Relaxed structures from a DFT study of a free-standing (010) film of 2 cation layers cut from non-polar orthorhombic (Pbcn) Hf0.5Zr0.5O2; indexed on a 4.9 × 5.7 × 5.2 Å cell, Hf and Zr in alternate planes, bare

They can include metastable forms, forms that only their symmetry keeps from distorting, and reference structures, such as a clean host or a free molecule. Many lattices were held, and may come from another functional. Learned potentials proposed many of the starting structures, and made any amorphous part.

A film (2 Hf, 8 O and 2 Zr atoms), relaxed in r2SCAN+rVV10:
12
Lattice="4.9491 0 0 0 5.2088 0 0 0 18.5" pbc="T T F"
O 3.783 2.584 7.009
O 1.148 5.207 7.007
Zr 2.462 1.292 7.825
Hf 4.939 3.895 8.001
O 1.364 2.65 8.787
O 3.574 5.153 8.781
O 3.846 2.666 9.717
O 1.101 5.154 9.714
Hf 2.476 3.913 10.502
Zr 0.005 1.31 10.669
O 3.632 0.021 11.488
O 1.321 2.598 11.493

A film (2 Hf, 8 O and 2 Zr atoms), relaxed in r2SCAN+rVV10:
12
Lattice="4.9491 0 0 0 5.2088 0 0 0 18.5" pbc="T T F"
O 1.375 0.26 6.991
O 3.915 2.872 6.98
Zr 2.697 1.574 7.848
Hf 0.203 4.185 7.913
O 3.735 0.104 8.749
O 1.336 2.745 8.729
O 3.634 2.48 9.752
O 1.086 5.051 9.77
Hf 2.219 3.611 10.586
Zr 4.676 1.012 10.653
O 1.046 2.329 11.509
O 3.456 4.924 11.52

A film (2 Hf, 8 O and 2 Zr atoms), relaxed in r2SCAN+rVV10 with its symmetry held:
12
Lattice="4.9491 0 0 0 5.2088 0 0 0 18.4" pbc="T T F"
O 1.469 2.985 7.01
O 3.48 4.828 7.01
Zr 2.475 1.302 7.053
O 1.336 0.446 8.419
O 3.613 2.159 8.419
Hf 2.475 3.907 8.49
Zr 0 1.302 9.891
O 1.155 3.075 9.958
O 3.794 4.739 9.958
Hf 0 3.907 11.292
O 0.988 0.378 11.39
O 3.961 2.227 11.39
